Relaxed structures from a DFT study of these cases:
- W in place of one Ru atom in the top plane of the stepped Ru(10-15) surface
- W in place of one Ru atom 0.8 Å below the stepped Ru(10-15) surface
- W in place of one Ru atom 2.3 Å below the stepped Ru(10-15) surface
- W in place of one Ru atom 3.9 Å below the stepped Ru(10-15) surface

They can include metastable forms, forms that only their symmetry keeps from distorting, and reference structures, such as a clean host or a free molecule. Many lattices were held, and may come from another functional. Learned potentials proposed many of the starting structures, and made any amorphous part.

A slab (77 Ru and 1 W atoms), relaxed in rev-vdW-DF2 with the first 21 atoms held:
78
Lattice="12.5576 0 0 -0.8766 8.0795 0 0 0 23.3" pbc="T T F"
Ru 1.042 0.113 5.5
Ru 0.75 2.806 5.5
Ru 0.458 5.499 5.5
Ru 6.737 2.093 5.634
Ru 6.444 4.787 5.634
Ru 6.152 7.48 5.634
Ru 11.262 1.222 6.303
Ru 10.97 3.915 6.303
Ru 10.678 6.608 6.303
Ru 4.691 0.509 6.437
Ru 4.399 3.202 6.437
Ru 4.107 5.895 6.437
Ru 8.925 2.331 7.106
Ru 8.632 5.024 7.106
Ru 8.34 7.717 7.106
Ru 2.354 1.618 7.24
Ru 2.061 4.311 7.24
Ru 1.769 7.004 7.24
Ru 6.879 0.746 7.909
Ru 6.587 3.439 7.909
Ru 6.295 6.133 7.909
Ru 0.293 0.03 7.95
Ru 0.002 2.724 7.951
Ru -0.291 5.416 7.951
Ru 4.535 1.857 8.657
Ru 4.244 4.548 8.664
Ru 3.951 7.238 8.657
Ru 10.53 1.144 8.792
Ru 10.236 3.837 8.792
Ru 9.944 6.529 8.792
Ru 2.494 0.271 9.491
Ru 2.207 2.963 9.494
Ru 1.914 5.658 9.493
Ru 8.194 2.252 9.614
Ru 7.902 4.945 9.615
Ru 7.609 7.639 9.615
Ru 0.144 1.376 10.256
Ru -0.147 4.071 10.253
Ru -0.439 6.764 10.253
Ru 6.145 0.666 10.433
Ru 5.846 3.351 10.425
Ru 5.552 6.06 10.425
Ru 10.375 2.488 11.087
Ru 10.078 5.182 11.092
Ru 9.791 7.877 11.086
Ru 3.804 1.771 11.223
Ru 3.508 4.467 11.231
Ru 3.219 7.164 11.222
Ru 8.344 0.906 11.903
Ru 8.048 3.599 11.898
Ru 7.755 6.29 11.897
Ru 1.757 0.189 12.017
Ru 1.457 2.888 12.013
Ru 1.165 5.573 12.013
Ru 6.012 2.016 12.715
Ru 5.72 4.708 12.704
Ru 5.429 7.4 12.715
Ru 11.978 1.303 12.819
Ru 11.692 3.996 12.814
Ru 11.401 6.693 12.815
Ru 3.929 0.424 13.539
Ru 3.632 3.11 13.548
Ru 3.339 5.818 13.547
Ru 9.638 2.406 13.64
Ru 9.335 5.101 13.647
Ru 9.052 7.797 13.642
Ru 1.566 1.528 14.227
Ru 1.271 4.225 14.233
Ru 0.981 6.922 14.23
Ru 7.587 0.823 14.376
Ru 7.3 3.512 14.375
Ru 7.01 6.215 14.374
Ru 11.881 2.657 14.967
Ru 11.581 5.349 14.963
Ru 11.29 8.041 14.968
Ru 5.336 1.934 15.139
W 4.997 4.627 15.088
Ru 4.753 7.328 15.138

A slab (77 Ru and 1 W atoms), relaxed in rev-vdW-DF2 with the first 21 atoms held:
78
Lattice="12.5576 0 0 -0.8766 8.0795 0 0 0 23.3" pbc="T T F"
Ru 1.042 0.113 5.5
Ru 0.75 2.806 5.5
Ru 0.458 5.499 5.5
Ru 6.737 2.093 5.634
Ru 6.444 4.787 5.634
Ru 6.152 7.48 5.634
Ru 11.262 1.222 6.303
Ru 10.97 3.915 6.303
Ru 10.678 6.608 6.303
Ru 4.691 0.509 6.437
Ru 4.399 3.202 6.437
Ru 4.107 5.895 6.437
Ru 8.925 2.331 7.106
Ru 8.632 5.024 7.106
Ru 8.34 7.717 7.106
Ru 2.354 1.618 7.24
Ru 2.061 4.311 7.24
Ru 1.769 7.004 7.24
Ru 6.879 0.746 7.909
Ru 6.587 3.439 7.909
Ru 6.295 6.133 7.909
Ru 0.292 0.03 7.95
Ru 0.001 2.723 7.95
Ru -0.293 5.417 7.95
Ru 4.536 1.854 8.66
Ru 4.245 4.548 8.659
Ru 3.953 7.24 8.659
Ru 10.529 1.145 8.794
Ru 10.238 3.835 8.793
Ru 9.945 6.529 8.795
Ru 2.494 0.272 9.49
Ru 2.201 2.962 9.492
Ru 1.912 5.658 9.491
Ru 8.195 2.252 9.622
Ru 7.896 4.939 9.611
Ru 7.603 7.644 9.61
Ru 0.146 1.378 10.254
Ru -0.147 4.07 10.256
Ru -0.44 6.764 10.258
Ru 6.153 0.665 10.421
Ru 5.86 3.363 10.42
Ru 5.56 6.052 10.433
Ru 10.373 2.49 11.095
Ru 10.081 5.183 11.089
Ru 9.787 7.874 11.087
Ru 3.797 1.773 11.233
Ru 3.496 4.472 11.218
Ru 3.204 7.155 11.219
Ru 8.346 0.901 11.914
Ru 8.052 3.604 11.915
Ru 7.757 6.292 11.917
Ru 1.754 0.192 12.015
Ru 1.459 2.882 12.016
Ru 1.175 5.576 12.016
Ru 6.002 2.014 12.692
Ru 5.708 4.706 12.702
Ru 5.417 7.401 12.702
Ru 11.987 1.304 12.822
Ru 11.696 4 12.821
Ru 11.4 6.692 12.823
Ru 3.927 0.43 13.523
Ru 3.634 3.113 13.523
Ru 9.351 5.096 13.647
Ru 3.355 5.813 13.553
Ru 9.058 7.804 13.647
Ru 9.629 2.409 13.663
Ru 1.569 1.533 14.234
Ru 1.281 4.227 14.23
Ru 0.994 6.918 14.228
Ru 7.571 0.844 14.372
Ru 7.284 3.492 14.372
W 6.98 6.208 14.38
Ru 11.879 2.659 14.966
Ru 11.603 5.355 14.974
Ru 11.312 8.041 14.974
Ru 5.33 1.938 15.112
Ru 5.023 4.645 15.141
Ru 4.736 7.307 15.142

A slab (77 Ru and 1 W atoms), relaxed in rev-vdW-DF2 with the first 21 atoms held:
78
Lattice="12.5576 0 0 -0.8766 8.0795 0 0 0 23.3" pbc="T T F"
Ru 1.042 0.113 5.5
Ru 0.75 2.806 5.5
Ru 0.458 5.499 5.5
Ru 6.737 2.093 5.634
Ru 6.444 4.787 5.634
Ru 6.152 7.48 5.634
Ru 11.262 1.222 6.303
Ru 10.97 3.915 6.303
Ru 10.678 6.608 6.303
Ru 4.691 0.509 6.437
Ru 4.399 3.202 6.437
Ru 4.107 5.895 6.437
Ru 8.925 2.331 7.106
Ru 8.632 5.024 7.106
Ru 8.34 7.717 7.106
Ru 2.354 1.618 7.24
Ru 2.061 4.311 7.24
Ru 1.769 7.004 7.24
Ru 6.879 0.746 7.909
Ru 6.587 3.439 7.909
Ru 6.295 6.133 7.909
Ru 0.29 0.025 7.947
Ru -0.003 2.728 7.947
Ru -0.29 5.417 7.952
Ru 4.536 1.854 8.661
Ru 4.245 4.548 8.657
Ru 3.953 7.241 8.658
Ru 10.533 1.143 8.804
Ru 10.242 3.837 8.788
Ru 9.95 6.53 8.789
Ru 2.497 0.27 9.495
Ru 2.204 2.964 9.495
Ru 1.916 5.657 9.494
Ru 8.187 2.25 9.607
Ru 7.902 4.944 9.611
Ru 7.604 7.64 9.607
Ru 0.15 1.377 10.245
Ru -0.146 4.066 10.263
Ru -0.439 6.767 10.262
Ru 6.152 0.665 10.428
Ru 5.857 3.361 10.427
Ru 5.555 6.05 10.428
Ru 10.364 2.494 11.09
Ru 10.083 5.183 11.091
Ru 9.781 7.868 11.088
Ru 3.797 1.773 11.232
Ru 3.514 4.468 11.226
Ru 3.222 7.161 11.228
Ru 8.35 0.906 11.904
Ru 8.054 3.597 11.905
Ru 7.758 6.293 11.904
Ru 1.763 0.18 12.03
Ru 1.47 2.894 12.03
Ru 1.168 5.575 12.014
Ru 6.01 2.014 12.695
Ru 5.715 4.708 12.694
Ru 5.428 7.399 12.696
Ru 11.698 4.004 12.836
Ru 11.408 6.686 12.837
W 11.991 1.304 12.863
Ru 3.934 0.422 13.535
Ru 3.643 3.121 13.536
Ru 3.347 5.81 13.53
Ru 9.346 5.103 13.638
Ru 9.614 2.409 13.667
Ru 9.031 7.791 13.665
Ru 1.283 4.226 14.237
Ru 0.992 6.916 14.238
Ru 1.602 1.534 14.256
Ru 7.568 0.819 14.361
Ru 7.262 3.514 14.366
Ru 6.97 6.203 14.367
Ru 11.866 2.661 15
Ru 11.588 5.348 14.978
Ru 11.286 8.033 15.001
Ru 5.327 1.936 15.115
Ru 5.037 4.631 15.117
Ru 4.74 7.326 15.115

A slab (77 Ru and 1 W atoms), relaxed in rev-vdW-DF2 with the first 21 atoms held:
78
Lattice="12.5576 0 0 -0.8766 8.0795 0 0 0 23.3" pbc="T T F"
Ru 1.042 0.113 5.5
Ru 0.75 2.806 5.5
Ru 0.458 5.499 5.5
Ru 6.737 2.093 5.634
Ru 6.444 4.787 5.634
Ru 6.152 7.48 5.634
Ru 11.262 1.222 6.303
Ru 10.97 3.915 6.303
Ru 10.678 6.608 6.303
Ru 4.691 0.509 6.437
Ru 4.399 3.202 6.437
Ru 4.107 5.895 6.437
Ru 8.925 2.331 7.106
Ru 8.632 5.024 7.106
Ru 8.34 7.717 7.106
Ru 2.354 1.618 7.24
Ru 2.061 4.311 7.24
Ru 1.769 7.004 7.24
Ru 6.879 0.746 7.909
Ru 6.587 3.439 7.909
Ru 6.295 6.133 7.909
Ru -0.005 2.728 7.948
Ru -0.297 5.412 7.947
Ru 0.295 0.03 7.951
Ru 4.534 1.856 8.665
Ru 4.248 4.548 8.657
Ru 3.95 7.239 8.664
Ru 10.523 1.143 8.795
Ru 10.239 3.836 8.794
Ru 9.947 6.532 8.793
Ru 2.495 0.271 9.497
Ru 2.192 2.963 9.491
Ru 1.9 5.656 9.492
Ru 8.2 2.253 9.613
Ru 7.899 4.945 9.617
Ru 7.616 7.64 9.611
Ru 0.141 1.374 10.259
Ru -0.144 4.071 10.259
Ru -0.441 6.765 10.26
Ru 6.141 0.666 10.433
Ru 5.865 3.354 10.432
Ru 5.57 6.061 10.431
Ru 10.375 2.488 11.096
Ru 10.078 5.183 11.095
Ru 9.787 7.876 11.091
Ru 3.798 1.768 11.239
Ru 3.212 7.167 11.239
W 3.52 4.47 11.255
Ru 8.338 0.905 11.904
Ru 8.052 3.601 11.908
Ru 7.759 6.292 11.908
Ru 1.752 0.19 12.021
Ru 1.448 2.888 12.031
Ru 1.157 5.568 12.031
Ru 6.01 2.013 12.702
Ru 5.728 4.709 12.717
Ru 5.424 7.404 12.703
Ru 11.973 1.298 12.827
Ru 11.687 3.997 12.827
Ru 11.387 6.695 12.829
Ru 3.928 0.427 13.552
Ru 9.631 2.407 13.648
Ru 3.63 3.127 13.569
Ru 3.341 5.805 13.569
Ru 9.054 7.798 13.637
Ru 9.338 5.103 13.652
Ru 1.56 1.527 14.236
Ru 1.27 4.226 14.25
Ru 0.974 6.923 14.236
Ru 7.562 0.823 14.373
Ru 7.292 3.506 14.374
Ru 6.995 6.22 14.374
Ru 11.871 2.652 14.976
Ru 11.578 5.352 14.977
Ru 11.293 8.044 14.984
Ru 5.345 1.93 15.125
Ru 5.051 4.634 15.131
Ru 4.759 7.338 15.126
